Relaxed point defects in Sr3Ga2O6 (P21)

Each is one defect in a periodic cell, named by the atoms that it adds and removes. Nearby atoms may have rearranged, and its site needn't be the most stable one. Unless it was free, the lattice is the bulk crystal's, which may come from another functional.

One O vacancy (Ga16O47Sr24), relaxed in r2SCAN:
87
Lattice="10.3368 0 6.0075 21.1734 10.0922 5.4988 -21.1734 10.0922 -5.4988" pbc="T T T"
Ga -15.632 10.231 -3.373
Sr -9.425 7.692 -1.862
O -9.913 10.147 -1.891
Sr -9.476 12.707 -1.876
O -7.179 6.984 -1.579
O -7.234 12.189 -1.57
O -12.819 10.06 -1.138
O -4.394 7.541 -0.7
O -4.396 12.568 -0.713
Ga -11.13 10.381 -0.485
Sr -4.191 10.075 -0.314
Sr -3.991 5.07 -0.209
Sr -4.198 15.121 -0.239
O 0.317 9.733 0.648
O 0.326 4.654 0.668
O 0.298 14.786 0.664
Sr -6.608 7.489 0.815
Sr -6.685 12.602 0.84
Ga 0.221 2.795 0.953
Ga 0.288 7.874 0.996
Ga 0.265 12.925 0.962
Ga 0.229 17.934 0.97
O -6.45 10.024 1.18
O 1.898 2.376 1.581
O 1.961 12.616 1.614
O 1.942 17.649 1.617
O 1.966 7.56 1.691
O -3.659 9.699 2.096
Ga 5.586 10.249 2.06
Ga 5.638 15.286 2.168
Ga 5.631 5.013 2.292
O 5.52 1.972 2.437
Sr -1.322 5.183 2.401
O -0.924 7.646 2.41
Sr -1.395 10.182 2.374
Sr 2.472 10.285 2.353
O 5.581 12.09 2.399
O -0.929 12.664 2.384
Sr -1.35 15.251 2.399
O 5.633 6.924 2.465
Sr 2.505 15.308 2.513
O 5.596 17.138 2.454
Sr 2.483 5.144 2.569
Sr 7.852 2.692 3.493
Sr 7.847 7.718 3.527
O 4.72 9.511 3.533
O 11.312 5.105 3.617
O 11.31 10.173 3.6
Sr 11.722 12.695 3.575
Sr 7.849 12.818 3.573
O 4.759 14.598 3.635
O 11.247 15.204 3.613
Sr 7.849 17.797 3.63
Sr 11.727 7.712 3.651
Ga 4.857 3.137 3.774
O 13.976 13.156 3.839
Ga 4.737 7.671 3.893
Ga 4.723 12.741 3.906
Ga 4.684 17.804 3.928
O 13.942 7.053 3.972
O 8.407 10.052 4.346
O 8.434 5.029 4.383
O 8.362 15.133 4.405
O 16.748 12.734 4.742
O 16.75 7.583 4.802
Ga 10.128 5.341 5.044
Ga 10.09 10.397 5.02
Ga 10.066 15.432 5.04
Sr 16.929 10.148 5.12
O 9.987 2.147 5.327
O 10.048 12.256 5.333
O 10.027 17.298 5.336
O 10.077 7.194 5.375
O 21.446 9.706 6.138
Sr 14.524 12.732 6.236
Sr 14.549 7.481 6.392
O 14.716 10.106 6.657
O 14.739 4.962 6.85
O 14.783 15.131 6.77
O 17.533 9.672 7.519
O 17.6 4.614 7.572
Sr 23.556 10.107 7.646
O 17.602 14.736 7.644
O 20.234 7.636 7.912
Sr 19.768 10.213 7.877
O 20.205 12.683 7.886
O 25.766 9.552 9.074
